Relaxed structures from a DFT study of an adlayer of NH2 on Ni-terminated δ-Ni2Si(100) (axes b < a < c)

They can include metastable forms and reference structures, such as a clean host or a free molecule. Learned potentials proposed many of the starting structures, and made any amorphous part.

A slab (H16N8Ni48Si24), relaxed in rev-vdW-DF2 with the first 32 atoms held:
96
Lattice="10.2355 0 0 -0.551 10.2207 0 0 0 22.5" pbc="T T F"
Ni 0.311 1.679 6
Ni 7.85 4.234 6
Ni 5.154 6.789 6
Ni 2.457 9.344 6
Ni 4.737 0.949 6.646
Ni 2.041 3.504 6.646
Ni 9.58 6.059 6.646
Ni 6.883 8.614 6.646
Si 9.008 0.055 6.872
Si 6.311 2.61 6.872
Si 3.615 5.165 6.872
Si 0.918 7.72 6.872
Si 2.542 1.332 7.232
Si -0.155 3.887 7.232
Si 7.384 6.443 7.232
Si 4.687 8.998 7.232
Ni 8.507 2.226 7.459
Ni 5.81 4.782 7.459
Ni 3.114 7.337 7.459
Ni 0.417 9.892 7.459
Ni 6.777 0.401 8.104
Ni 4.081 2.956 8.104
Ni 1.384 5.511 8.104
Ni 8.923 8.067 8.104
Ni 0.762 2.154 8.508
Ni 8.3 4.709 8.508
Ni 5.604 7.264 8.508
Ni 2.907 9.819 8.508
Ni 9.268 0.329 9.154
Ni 6.571 2.884 9.154
Ni 3.874 5.439 9.154
Ni 1.178 7.994 9.154
Si 2.303 3.769 9.315
Si 7.137 8.889 9.305
Si 4.993 1.22 9.393
Si 9.833 6.33 9.395
Si 3.337 7.601 9.732
Si 8.697 2.475 9.803
Si 6.058 4.997 9.772
Si 0.649 10.112 9.801
Ni 2.761 1.584 9.941
Ni 0.094 4.118 9.904
Ni 7.623 6.705 9.908
Ni 4.931 9.253 9.919
Ni 7.176 0.838 10.563
Ni 4.527 3.323 10.622
Ni 1.729 5.94 10.581
Ni 9.338 8.485 10.599
Ni 0.295 1.723 11.014
Ni 8.021 4.391 10.971
Ni 5.248 6.835 10.999
Ni 2.546 9.446 11.045
Ni 6.854 8.588 11.522
Ni 1.982 3.462 11.565
Ni 4.713 0.951 11.675
Ni 9.642 6.079 11.696
Si 3.657 5.17 11.766
Si 8.96 0.06 12.017
Ni 3.091 7.328 12.04
Ni 5.866 4.653 12.131
Ni 8.287 2.249 12.248
Ni 0.384 9.8 12.215
Si 2.552 1.349 12.291
Si -0.164 3.901 12.268
Si 7.44 6.5 12.275
Si 4.657 8.934 12.293
Si 0.892 7.608 12.564
Si 6.057 2.462 12.715
Ni 6.826 0.291 12.954
Ni 8.816 8.171 13.005
Ni 3.788 3.199 13.143
Ni 1.6 5.313 13.095
N 9.308 3.139 13.75
N 6.591 5.696 13.698
N 1.828 0.515 13.761
N 5.16 9.3 14.058
H 5.861 6.254 14.153
N 1.191 6.922 14.244
H 9.836 2.464 14.306
H 1.893 10.117 14.297
H 1.213 1.024 14.4
N 5.333 2.771 14.391
H 8.796 3.762 14.381
N 2.455 4.04 14.355
H 7.206 5.278 14.404
H 5.731 8.613 14.56
H 4.445 9.688 14.679
H 1.792 3.386 14.779
H 0.307 6.966 14.804
H 2.001 7.231 14.788
H 5.632 3.589 14.928
N 8.776 7.854 14.88
H 5.202 1.973 15.017
H 2.906 4.531 15.137
H 7.909 7.457 15.257
H 8.927 8.726 15.401

A slab (H16N8Ni48Si24), relaxed in rev-vdW-DF2 with the first 32 atoms held:
96
Lattice="10.2355 0 0 -0.551 10.2207 0 0 0 22.5" pbc="T T F"
Ni 0.311 1.679 6
Ni 7.85 4.234 6
Ni 5.154 6.789 6
Ni 2.457 9.344 6
Ni 4.737 0.949 6.646
Ni 2.041 3.504 6.646
Ni 9.58 6.059 6.646
Ni 6.883 8.614 6.646
Si 9.008 0.055 6.872
Si 6.311 2.61 6.872
Si 3.615 5.165 6.872
Si 0.918 7.72 6.872
Si 2.542 1.332 7.232
Si -0.155 3.887 7.232
Si 7.384 6.443 7.232
Si 4.687 8.998 7.232
Ni 8.507 2.226 7.459
Ni 5.81 4.782 7.459
Ni 3.114 7.337 7.459
Ni 0.417 9.892 7.459
Ni 6.777 0.401 8.104
Ni 4.081 2.956 8.104
Ni 1.384 5.511 8.104
Ni 8.923 8.067 8.104
Ni 0.762 2.154 8.508
Ni 8.3 4.709 8.508
Ni 5.604 7.264 8.508
Ni 2.907 9.819 8.508
Ni 9.268 0.329 9.154
Ni 6.571 2.884 9.154
Ni 3.874 5.439 9.154
Ni 1.178 7.994 9.154
Si 4.979 1.204 9.27
Si 2.283 3.759 9.27
Si 9.822 6.314 9.27
Si 7.125 8.869 9.27
Si 8.76 2.493 9.763
Si 6.063 5.048 9.762
Si 3.366 7.603 9.762
Si 0.67 10.158 9.762
Ni 2.785 1.589 9.928
Ni 0.089 4.144 9.928
Ni 7.628 6.699 9.928
Ni 4.931 9.254 9.928
Ni 7.207 0.853 10.528
Ni 4.51 3.409 10.528
Ni 1.813 5.964 10.528
Ni 9.352 8.519 10.528
Ni 0.327 1.694 11.095
Ni 7.865 4.25 11.095
Ni 5.169 6.804 11.095
Ni 2.472 9.36 11.095
Ni 4.711 0.919 11.516
Ni 2.014 3.475 11.516
Ni 9.553 6.03 11.516
Ni 6.857 8.585 11.516
Si 8.964 0.007 11.832
Si 6.268 2.562 11.832
Si 3.571 5.118 11.832
Si 0.874 7.673 11.832
Si 2.485 1.272 12.282
Si 10.024 3.827 12.282
Si 7.327 6.382 12.283
Si 4.631 8.937 12.282
Ni 8.445 2.161 12.423
Ni 5.749 4.716 12.424
Ni 3.052 7.271 12.424
Ni 0.355 9.826 12.423
Ni 6.821 0.446 12.979
Ni 4.124 3.001 12.979
Ni 1.428 5.556 12.979
Ni 8.966 8.111 12.979
N 2.947 1.753 14.01
N 0.251 4.308 14.01
N 7.79 6.864 14.01
N 5.093 9.419 14.01
N 7.913 1.585 14.208
N 5.215 4.139 14.208
N 2.519 6.695 14.208
N -0.177 9.25 14.208
H 3.414 1.039 14.576
H 2.211 2.174 14.584
H 0.718 3.595 14.576
H 9.75 4.729 14.584
H 8.257 6.15 14.576
H 7.054 7.284 14.584
H 5.56 8.705 14.576
H 4.357 9.839 14.584
H 8.581 1.086 14.801
H 7.388 2.219 14.816
H 5.884 3.641 14.801
H 4.691 4.773 14.816
H 3.188 6.196 14.801
H 1.994 7.329 14.816
H 0.491 8.752 14.801
H 9.533 9.884 14.816

A slab (H16N8Ni48Si24), relaxed in rev-vdW-DF2 with the first 32 atoms held:
96
Lattice="10.2355 0 0 -0.551 10.2207 0 0 0 22.5" pbc="T T F"
Ni 0.311 1.679 6
Ni 7.85 4.234 6
Ni 5.154 6.789 6
Ni 2.457 9.344 6
Ni 4.737 0.949 6.646
Ni 2.041 3.504 6.646
Ni 9.58 6.059 6.646
Ni 6.883 8.614 6.646
Si 9.008 0.055 6.872
Si 6.311 2.61 6.872
Si 3.615 5.165 6.872
Si 0.918 7.72 6.872
Si 2.542 1.332 7.232
Si -0.155 3.887 7.232
Si 7.384 6.443 7.232
Si 4.687 8.998 7.232
Ni 8.507 2.226 7.459
Ni 5.81 4.782 7.459
Ni 3.114 7.337 7.459
Ni 0.417 9.892 7.459
Ni 6.777 0.401 8.104
Ni 4.081 2.956 8.104
Ni 1.384 5.511 8.104
Ni 8.923 8.067 8.104
Ni 0.762 2.154 8.508
Ni 8.3 4.709 8.508
Ni 5.604 7.264 8.508
Ni 2.907 9.819 8.508
Ni 9.268 0.329 9.154
Ni 6.571 2.884 9.154
Ni 3.874 5.439 9.154
Ni 1.178 7.994 9.154
Si 2.304 3.751 9.286
Si 7.128 8.892 9.324
Si 5.003 1.216 9.379
Si 9.815 6.316 9.374
Si 3.356 7.596 9.738
Si 8.693 2.487 9.797
Si 6.063 5.008 9.78
Si 0.657 10.156 9.757
Ni 0.108 4.132 9.899
Ni 7.608 6.704 9.936
Ni 4.939 9.253 9.929
Ni 2.783 1.573 9.958
Ni 7.181 0.838 10.566
Ni 1.809 5.942 10.582
Ni 9.295 8.536 10.562
Ni 4.579 3.298 10.657
Ni 0.274 1.784 10.991
Ni 8.047 4.407 10.982
Ni 5.154 6.881 11.031
Ni 2.571 9.374 11.024
Ni 2.023 3.435 11.532
Ni 6.886 8.575 11.574
Ni 4.747 0.909 11.657
Si 3.692 5.177 11.732
Ni 9.732 6.029 11.705
Si 0.927 7.784 11.739
Si 8.941 0.067 12.044
Ni 5.896 4.702 12.132
Ni 0.382 9.924 12.131
Ni 8.293 2.26 12.239
Si 2.637 1.366 12.311
Si -0.093 3.875 12.286
Si 7.569 6.537 12.292
Si 4.652 8.894 12.312
Ni 3.029 7.28 12.437
Si 6.062 2.485 12.671
Ni 6.817 0.303 12.962
Ni 9.038 8.142 13.006
Ni 3.787 3.264 13.166
Ni 1.78 5.222 13.151
N 1.893 0.462 13.719
N 9.336 3.118 13.749
N 6.658 5.746 13.674
H 5.965 6.351 14.127
N 2.226 6.84 14.148
N 5.15 9.339 14.069
H 1.891 9.939 14.163
H 9.828 2.41 14.299
H 1.293 0.91 14.414
N 5.36 2.811 14.357
H 8.832 3.744 14.384
N 2.424 3.915 14.433
H 7.259 5.322 14.389
H 1.394 7.357 14.472
H 5.684 8.645 14.6
H 1.734 3.224 14.734
H 4.404 9.722 14.657
N 9.374 7.831 14.805
H 5.702 3.615 14.889
H 5.223 2.013 14.982
H 2.836 6.681 14.958
H 9.449 6.863 15.135
H 2.82 4.326 15.287
H 8.804 8.341 15.489

A slab (H16N8Ni48Si24), relaxed in rev-vdW-DF2 with the first 32 atoms held:
96
Lattice="10.2355 0 0 -0.551 10.2207 0 0 0 22.5" pbc="T T F"
Ni 0.311 1.679 6
Ni 7.85 4.234 6
Ni 5.154 6.789 6
Ni 2.457 9.344 6
Ni 4.737 0.949 6.646
Ni 2.041 3.504 6.646
Ni 9.58 6.059 6.646
Ni 6.883 8.614 6.646
Si 9.008 0.055 6.872
Si 6.311 2.61 6.872
Si 3.615 5.165 6.872
Si 0.918 7.72 6.872
Si 2.542 1.332 7.232
Si -0.155 3.887 7.232
Si 7.384 6.443 7.232
Si 4.687 8.998 7.232
Ni 8.507 2.226 7.459
Ni 5.81 4.782 7.459
Ni 3.114 7.337 7.459
Ni 0.417 9.892 7.459
Ni 6.777 0.401 8.104
Ni 4.081 2.956 8.104
Ni 1.384 5.511 8.104
Ni 8.923 8.067 8.104
Ni 0.762 2.154 8.508
Ni 8.3 4.709 8.508
Ni 5.604 7.264 8.508
Ni 2.907 9.819 8.508
Ni 9.268 0.329 9.154
Ni 6.571 2.884 9.154
Ni 3.874 5.439 9.154
Ni 1.178 7.994 9.154
Si 5.013 1.214 9.321
Si 2.293 3.77 9.316
Si 9.817 6.317 9.261
Si 7.123 8.889 9.366
Si 8.759 2.44 9.791
Si 6.023 5.031 9.786
Si 3.341 7.569 9.803
Si 0.638 10.18 9.752
Ni 2.826 1.594 9.896
Ni 0.084 4.142 9.909
Ni 7.593 6.677 9.911
Ni 4.925 9.255 9.947
Ni 9.235 8.503 10.507
Ni 7.235 0.799 10.607
Ni 4.496 3.422 10.592
Ni 1.833 5.887 10.662
Ni 0.467 1.85 11
Ni 7.91 4.25 10.956
Ni 5.171 6.86 11.089
Ni 2.502 9.44 11.061
Ni 9.509 6.013 11.481
Ni 4.757 0.94 11.565
Ni 2.147 3.509 11.579
Si 0.883 7.837 11.635
Ni 6.889 8.628 11.659
Si 6.337 2.557 11.989
Ni 0.259 9.959 12.108
Si 2.495 1.269 12.245
Ni 8.556 2.112 12.168
Ni 5.812 4.715 12.176
Si 0.091 4.105 12.275
Si 3.592 5.097 12.338
Si 7.397 6.494 12.267
Ni 3.018 7.282 12.348
Si 4.625 8.92 12.265
Si 8.325 10.107 12.712
Ni 9.113 7.942 12.919
Ni 4.198 2.811 13.073
Ni 6.631 0.549 13.152
Ni 0.888 6.288 13.301
N 9.527 3.146 13.625
N 6.65 5.673 13.742
N 2.931 1.562 14.014
N 4.92 9.392 14.022
N 3.683 4.463 14.096
H -0.052 2.558 14.151
N 2.388 7.191 14.189
H 8.951 3.683 14.283
H 7.223 5.078 14.347
H 6.052 6.279 14.313
N 8.202 0.278 14.397
H 3.292 0.761 14.54
N 9.712 6.937 14.477
H 2.244 2.051 14.597
H 2.804 4.359 14.614
H 2.102 8.076 14.625
H 5.465 8.719 14.572
H 4.09 9.649 14.563
H 4.415 4.836 14.709
H 8.561 1.102 14.884
H 9.043 6.261 14.85
H 2.931 6.654 14.869
H 7.542 9.722 15.055
H -0.113 7.435 15.273

A slab (H20N10Ni48Si24), relaxed in rev-vdW-DF2 with the first 32 atoms held:
102
Lattice="10.2355 0 0 -0.551 10.2207 0 0 0 22.5" pbc="T T F"
Ni 0.311 1.679 6
Ni 7.85 4.234 6
Ni 5.154 6.789 6
Ni 2.457 9.344 6
Ni 4.737 0.949 6.646
Ni 2.041 3.504 6.646
Ni 9.58 6.059 6.646
Ni 6.883 8.614 6.646
Si 9.008 0.055 6.872
Si 6.311 2.61 6.872
Si 3.615 5.165 6.872
Si 0.918 7.72 6.872
Si 2.542 1.332 7.232
Si -0.155 3.887 7.232
Si 7.384 6.443 7.232
Si 4.687 8.998 7.232
Ni 8.507 2.226 7.459
Ni 5.81 4.782 7.459
Ni 3.114 7.337 7.459
Ni 0.417 9.892 7.459
Ni 6.777 0.401 8.104
Ni 4.081 2.956 8.104
Ni 1.384 5.511 8.104
Ni 8.923 8.067 8.104
Ni 0.762 2.154 8.508
Ni 8.3 4.709 8.508
Ni 5.604 7.264 8.508
Ni 2.907 9.819 8.508
Ni 9.268 0.329 9.154
Ni 6.571 2.884 9.154
Ni 3.874 5.439 9.154
Ni 1.178 7.994 9.154
Si 2.301 3.753 9.283
Si 5.002 1.216 9.375
Si 9.834 6.34 9.376
Si 7.142 8.905 9.351
Si 6.051 5.014 9.743
Si 8.703 2.479 9.794
Si 3.345 7.582 9.768
Si 0.636 10.095 9.831
Ni 2.757 1.542 9.938
Ni 0.104 4.142 9.887
Ni 7.624 6.726 9.887
Ni 4.93 9.257 9.933
Ni 7.194 0.817 10.582
Ni 4.519 3.293 10.599
Ni 9.316 8.475 10.605
Ni 1.756 6.065 10.668
Ni 7.991 4.442 10.923
Ni 5.267 6.891 10.947
Ni 0.207 1.653 11.102
Ni 2.551 9.275 11.108
Ni 1.932 3.387 11.494
Ni 4.664 0.941 11.646
Ni 9.626 6.073 11.646
Ni 6.888 8.652 11.588
Si 3.606 5.115 11.654
Ni 5.811 4.702 12.063
Ni 8.182 2.351 12.175
Si 10.021 3.884 12.206
Ni 0.37 9.706 12.229
Si 2.48 1.271 12.279
Si 7.394 6.496 12.259
Si 4.655 8.995 12.309
Si 8.962 0.125 12.37
Ni 3.261 7.191 12.451
Si 0.963 7.514 12.56
Si 5.944 2.535 12.654
Ni 6.727 0.438 13.03
Ni 8.866 8.024 13.004
Ni 3.683 3.193 13.098
Ni 1.579 5.164 13.075
N 6.479 5.738 13.623
N 9.177 3.276 13.713
N 1.808 0.425 13.775
H 5.626 6.263 14.007
N 8.395 0.336 14.124
N 4.981 9.495 14.069
N 1.017 6.708 14.229
N 5.25 2.872 14.339
N 2.309 3.841 14.346
H 8.697 4.002 14.254
N 3.982 6.825 14.253
H 1.886 10.036 14.306
H 1.154 0.891 14.41
H 9.745 2.709 14.352
H 7.011 5.265 14.361
H 1.639 3.12 14.62
H 3.578 5.967 14.643
H 4.195 9.909 14.576
H 8.538 1.196 14.654
H 0.098 6.641 14.683
H 5.487 8.835 14.667
H 7.906 9.687 14.696
H 5.521 3.722 14.841
H 1.76 6.961 14.886
H 3.8 7.568 14.936
N 8.492 7.884 14.856
H 5.148 2.091 14.992
H 2.691 4.216 15.224
H 7.843 7.19 15.232
H 9.201 8.077 15.57

A slab (H20N10Ni48Si24), relaxed in rev-vdW-DF2 with the first 32 atoms held:
102
Lattice="10.2355 0 0 -0.551 10.2207 0 0 0 22.5" pbc="T T F"
Ni 0.311 1.679 6
Ni 7.85 4.234 6
Ni 5.154 6.789 6
Ni 2.457 9.344 6
Ni 4.737 0.949 6.646
Ni 2.041 3.504 6.646
Ni 9.58 6.059 6.646
Ni 6.883 8.614 6.646
Si 9.008 0.055 6.872
Si 6.311 2.61 6.872
Si 3.615 5.165 6.872
Si 0.918 7.72 6.872
Si 2.542 1.332 7.232
Si -0.155 3.887 7.232
Si 7.384 6.443 7.232
Si 4.687 8.998 7.232
Ni 8.507 2.226 7.459
Ni 5.81 4.782 7.459
Ni 3.114 7.337 7.459
Ni 0.417 9.892 7.459
Ni 6.777 0.401 8.104
Ni 4.081 2.956 8.104
Ni 1.384 5.511 8.104
Ni 8.923 8.067 8.104
Ni 0.762 2.154 8.508
Ni 8.3 4.709 8.508
Ni 5.604 7.264 8.508
Ni 2.907 9.819 8.508
Ni 9.268 0.329 9.154
Ni 6.571 2.884 9.154
Ni 3.874 5.439 9.154
Ni 1.178 7.994 9.154
Si 2.3 3.753 9.283
Si 5.002 1.216 9.375
Si 9.834 6.34 9.375
Si 7.142 8.904 9.35
Si 6.051 5.014 9.743
Si 8.703 2.478 9.795
Si 3.344 7.582 9.77
Si 0.636 10.095 9.83
Ni 2.757 1.543 9.937
Ni 0.103 4.142 9.888
Ni 7.623 6.725 9.887
Ni 4.93 9.257 9.931
Ni 7.194 0.816 10.582
Ni 4.518 3.293 10.598
Ni 9.317 8.475 10.604
Ni 1.756 6.063 10.668
Ni 7.989 4.441 10.923
Ni 5.266 6.891 10.947
Ni 0.208 1.653 11.102
Ni 2.552 9.279 11.107
Ni 1.932 3.387 11.495
Ni 4.665 0.942 11.646
Ni 9.625 6.072 11.646
Ni 6.888 8.651 11.587
Si 3.605 5.115 11.655
Ni 5.81 4.702 12.063
Ni 8.183 2.35 12.176
Si 10.021 3.883 12.206
Ni 0.37 9.705 12.229
Si 2.481 1.271 12.278
Si 7.394 6.495 12.26
Si 4.655 8.995 12.307
Si 8.963 0.124 12.367
Ni 3.258 7.194 12.448
Si 0.96 7.513 12.562
Si 5.945 2.535 12.654
Ni 6.728 0.438 13.029
Ni 8.865 8.023 13.004
Ni 3.683 3.193 13.099
Ni 1.577 5.164 13.076
N 6.477 5.74 13.623
N 9.174 3.278 13.714
N 1.804 0.431 13.773
H 5.624 6.267 14.004
N 8.396 0.335 14.122
N 4.981 9.495 14.067
H 8.691 4.007 14.249
N 1.017 6.707 14.232
N 3.979 6.829 14.25
N 5.252 2.871 14.34
N 2.312 3.846 14.347
H 1.879 10.046 14.313
H 1.145 0.901 14.401
H 9.742 2.717 14.357
H 7.006 5.265 14.361
H 1.643 3.127 14.63
H 3.575 5.97 14.641
H 4.194 9.909 14.573
H 8.54 1.195 14.651
H 0.097 6.641 14.685
H 5.488 8.836 14.666
H 7.906 9.686 14.694
H 5.522 3.72 14.843
H 1.759 6.96 14.889
H 3.795 7.572 14.932
N 8.493 7.883 14.855
H 5.149 2.09 14.993
H 2.698 4.224 15.223
H 7.836 7.2 15.236
H 9.198 8.083 15.571

A slab (H20N10Ni48Si24), relaxed in rev-vdW-DF2 with the first 32 atoms held:
102
Lattice="10.2355 0 0 -0.551 10.2207 0 0 0 22.5" pbc="T T F"
Ni 0.311 1.679 6
Ni 7.85 4.234 6
Ni 5.154 6.789 6
Ni 2.457 9.344 6
Ni 4.737 0.949 6.646
Ni 2.041 3.504 6.646
Ni 9.58 6.059 6.646
Ni 6.883 8.614 6.646
Si 9.008 0.055 6.872
Si 6.311 2.61 6.872
Si 3.615 5.165 6.872
Si 0.918 7.72 6.872
Si 2.542 1.332 7.232
Si -0.155 3.887 7.232
Si 7.384 6.443 7.232
Si 4.687 8.998 7.232
Ni 8.507 2.226 7.459
Ni 5.81 4.782 7.459
Ni 3.114 7.337 7.459
Ni 0.417 9.892 7.459
Ni 6.777 0.401 8.104
Ni 4.081 2.956 8.104
Ni 1.384 5.511 8.104
Ni 8.923 8.067 8.104
Ni 0.762 2.154 8.508
Ni 8.3 4.709 8.508
Ni 5.604 7.264 8.508
Ni 2.907 9.819 8.508
Ni 9.268 0.329 9.154
Ni 6.571 2.884 9.154
Ni 3.874 5.439 9.154
Ni 1.178 7.994 9.154
Si 9.82 6.305 9.243
Si 2.297 3.767 9.312
Si 7.124 8.891 9.338
Si 5.025 1.236 9.373
Si 8.731 2.431 9.802
Si 6.034 5.012 9.787
Si 3.337 7.589 9.785
Si 0.65 10.153 9.769
Ni 2.827 1.586 9.913
Ni 0.074 4.108 9.906
Ni 7.612 6.681 9.891
Ni 4.924 9.275 9.942
Ni 7.249 0.76 10.622
Ni 4.446 3.425 10.559
Ni 1.822 5.89 10.623
Ni 9.241 8.606 10.584
Ni 0.462 1.724 11
Ni 7.893 4.225 11.023
Ni 5.129 6.851 11.048
Ni 2.535 9.499 11.076
Ni 9.518 5.967 11.447
Ni 4.867 1.06 11.627
Ni 2.054 3.5 11.563
Si 0.875 7.833 11.596
Ni 6.86 8.54 11.596
Ni 8.552 2.071 12.149
Ni 5.737 4.711 12.12
Si 7.383 6.425 12.235
Si 4.616 8.921 12.24
Si 2.56 1.282 12.256
Si -0.02 3.991 12.282
Si 3.512 5.138 12.291
Ni 2.984 7.326 12.311
Ni 0.343 9.892 12.438
Si 8.322 10.049 12.482
Si 6.437 2.663 12.768
Ni 9.114 7.817 12.939
Ni 4.116 2.959 13.012
Ni 6.669 0.377 13.114
Ni 0.926 6.166 13.207
N 9.557 2.987 13.647
N 6.556 5.711 13.689
N 3.077 1.635 13.997
N 4.887 9.327 14.026
H -0.024 2.33 14.094
N 3.596 4.562 14.073
N 2.326 7.208 14.13
H 5.953 6.362 14.202
N 7.715 10.195 14.244
H 8.893 3.383 14.324
H 6.991 5.016 14.312
N 9.718 6.689 14.404
N 0.364 10.083 14.365
H 3.64 0.935 14.483
H 1.931 8.069 14.527
H 4.025 9.556 14.531
H 2.339 1.965 14.628
N 6.721 2.952 14.589
H 2.719 4.441 14.59
H 5.403 8.64 14.584
H 4.314 4.978 14.673
H 9.077 5.952 14.702
H 8.803 0.65 14.799
H 2.882 6.73 14.841
H 7.634 9.318 14.77
H 1.3 9.968 14.772
H -0.24 9.411 14.852
H 7.091 2.114 15.051
H 5.84 3.177 15.068
H -0.117 7.116 15.247

A slab (H20N10Ni48Si24), relaxed in rev-vdW-DF2 with the first 32 atoms held:
102
Lattice="10.2355 0 0 -0.551 10.2207 0 0 0 22.5" pbc="T T F"
Ni 0.311 1.679 6
Ni 7.85 4.234 6
Ni 5.154 6.789 6
Ni 2.457 9.344 6
Ni 4.737 0.949 6.646
Ni 2.041 3.504 6.646
Ni 9.58 6.059 6.646
Ni 6.883 8.614 6.646
Si 9.008 0.055 6.872
Si 6.311 2.61 6.872
Si 3.615 5.165 6.872
Si 0.918 7.72 6.872
Si 2.542 1.332 7.232
Si -0.155 3.887 7.232
Si 7.384 6.443 7.232
Si 4.687 8.998 7.232
Ni 8.507 2.226 7.459
Ni 5.81 4.782 7.459
Ni 3.114 7.337 7.459
Ni 0.417 9.892 7.459
Ni 6.777 0.401 8.104
Ni 4.081 2.956 8.104
Ni 1.384 5.511 8.104
Ni 8.923 8.067 8.104
Ni 0.762 2.154 8.508
Ni 8.3 4.709 8.508
Ni 5.604 7.264 8.508
Ni 2.907 9.819 8.508
Ni 9.268 0.329 9.154
Ni 6.571 2.884 9.154
Ni 3.874 5.439 9.154
Ni 1.178 7.994 9.154
Si 2.304 3.763 9.322
Si 4.997 1.203 9.385
Si 9.835 6.34 9.358
Si 7.123 8.9 9.406
Si 8.729 2.48 9.742
Si 6.062 5.01 9.748
Si 3.333 7.599 9.766
Si 0.635 10.107 9.825
Ni 0.106 4.142 9.9
Ni 7.634 6.722 9.897
Ni 2.757 1.568 9.957
Ni 4.9 9.238 10.051
Ni 7.16 0.754 10.537
Ni 4.546 3.333 10.585
Ni 1.758 5.983 10.589
Ni 9.302 8.496 10.61
Ni 5.288 6.871 10.907
Ni 7.979 4.424 10.975
Ni 0.253 1.677 11.109
Ni 2.569 9.437 11.079
Ni 1.94 3.439 11.566
Ni 9.707 6.055 11.623
Ni 4.726 0.991 11.652
Si 3.578 5.106 11.698
Ni 6.85 8.62 11.684
Ni 8.255 2.272 12.022
Ni 5.787 4.787 12.107
Ni 3.13 7.269 12.115
Si 9.938 3.792 12.235
Si 7.494 6.47 12.241
Ni 0.389 9.747 12.221
Si 2.522 1.333 12.313
Si 8.985 0.094 12.433
Si 6.089 2.607 12.582
Si 0.932 7.569 12.575
Si 4.707 8.972 12.621
Ni 6.781 0.476 13.024
Ni 8.898 8.047 13.008
Ni 3.844 3.145 13.087
Ni 1.509 5.25 13.182
N 6.804 5.57 13.698
H 4.843 6.648 13.684
N 4.325 7.525 13.717
N 1.768 0.505 13.778
N -0.072 4.141 14.003
H 7.454 4.885 14.095
N 8.454 0.445 14.185
N 4.697 10.046 14.162
H 4.497 0.508 14.28
H 1.083 1.012 14.346
N 5.453 2.873 14.308
N 2.824 4.279 14.332
N 1.215 6.936 14.274
H 1.801 10.128 14.371
H 9.543 4.8 14.485
H 6.457 6.176 14.451
H 8.648 1.345 14.631
H 0.241 3.402 14.638
H 3.934 7.713 14.644
H 5.657 3.753 14.787
H 3.48 4.9 14.822
H 0.348 6.936 14.846
H 2.041 7.197 14.812
H 7.964 9.877 14.84
N 8.8 7.724 14.894
H 5.494 2.091 14.965
H 2.339 3.755 15.07
H 4.986 9.635 15.057
H 7.892 7.505 15.318
H 9.232 8.436 15.497

A slab (H24N12Ni48Si24), relaxed in rev-vdW-DF2 with the first 32 atoms held:
108
Lattice="10.2355 0 0 -0.551 10.2207 0 0 0 22.5" pbc="T T F"
Ni 0.311 1.679 6
Ni 7.85 4.234 6
Ni 5.154 6.789 6
Ni 2.457 9.344 6
Ni 4.737 0.949 6.646
Ni 2.041 3.504 6.646
Ni 9.58 6.059 6.646
Ni 6.883 8.614 6.646
Si 9.008 0.055 6.872
Si 6.311 2.61 6.872
Si 3.615 5.165 6.872
Si 0.918 7.72 6.872
Si 2.542 1.332 7.232
Si -0.155 3.887 7.232
Si 7.384 6.443 7.232
Si 4.687 8.998 7.232
Ni 8.507 2.226 7.459
Ni 5.81 4.782 7.459
Ni 3.114 7.337 7.459
Ni 0.417 9.892 7.459
Ni 6.777 0.401 8.104
Ni 4.081 2.956 8.104
Ni 1.384 5.511 8.104
Ni 8.923 8.067 8.104
Ni 0.762 2.154 8.508
Ni 8.3 4.709 8.508
Ni 5.604 7.264 8.508
Ni 2.907 9.819 8.508
Ni 9.268 0.329 9.154
Ni 6.571 2.884 9.154
Ni 3.874 5.439 9.154
Ni 1.178 7.994 9.154
Si 4.989 1.189 9.281
Si 9.831 6.3 9.281
Si 2.273 3.776 9.439
Si 7.115 8.887 9.439
Si 8.8 2.497 9.738
Si 6.029 5.057 9.712
Si 3.407 7.607 9.738
Si 0.636 10.168 9.712
Ni 2.804 1.626 9.955
Ni 0.085 4.127 10.01
Ni 7.646 6.737 9.955
Ni 4.927 9.238 10.01
Ni 7.288 0.745 10.591
Ni 4.43 3.521 10.626
Ni 1.895 5.855 10.591
Ni 9.272 8.632 10.626
Ni 7.811 4.397 10.916
Ni 2.418 9.507 10.916
Ni 0.443 1.602 11.083
Ni 5.286 6.712 11.083
Ni 4.776 0.914 11.478
Ni 9.618 6.024 11.478
Si 6.327 2.59 11.672
Si 0.933 7.701 11.671
Ni 1.974 3.502 11.832
Ni 6.816 8.612 11.832
Ni 8.532 2.306 11.986
Ni 3.139 7.417 11.986
Si 9.004 0.045 12.277
Si 2.572 1.326 12.316
Si 3.611 5.156 12.276
Si 7.414 6.437 12.316
Ni 5.862 4.706 12.462
Ni 0.469 9.817 12.462
Ni 6.775 0.7 13.039
Ni 1.382 5.81 13.039
Ni 4.463 2.792 13.057
H 8.585 4.331 13.07
Ni 9.305 7.902 13.057
H 3.19 9.441 13.071
N 9.027 3.493 13.492
N 3.633 8.604 13.492
Si 0.564 3.67 13.682
Si 5.406 8.781 13.681
N 8.568 0.422 14.038
N 3.237 1.572 14.03
N 3.175 5.532 14.037
N 8.08 6.682 14.031
N 5.636 3.91 14.236
N 0.244 9.02 14.236
H 8.534 3.279 14.368
H 3.141 8.388 14.369
H 3.49 0.684 14.474
H 9.053 1.213 14.468
H 8.332 5.794 14.474
H 3.661 6.322 14.468
H 6.393 3.344 14.634
H 1 8.454 14.633
N 5.933 0.081 14.735
H 2.609 2.075 14.678
H 3.152 4.734 14.682
N 0.54 5.192 14.735
H 7.452 7.186 14.678
H 7.995 9.845 14.683
H 0.807 1.53 14.818
H 5.651 6.639 14.814
H 5.076 0.577 14.973
N 0.847 2.53 15.03
H 5.198 4.425 15.006
H 9.919 5.69 14.97
N 5.689 7.639 15.027
H -0.195 9.535 15.006
H 6.616 0.204 15.484
H 1.223 5.316 15.483
H 0.351 2.74 15.899
H 5.195 7.846 15.897
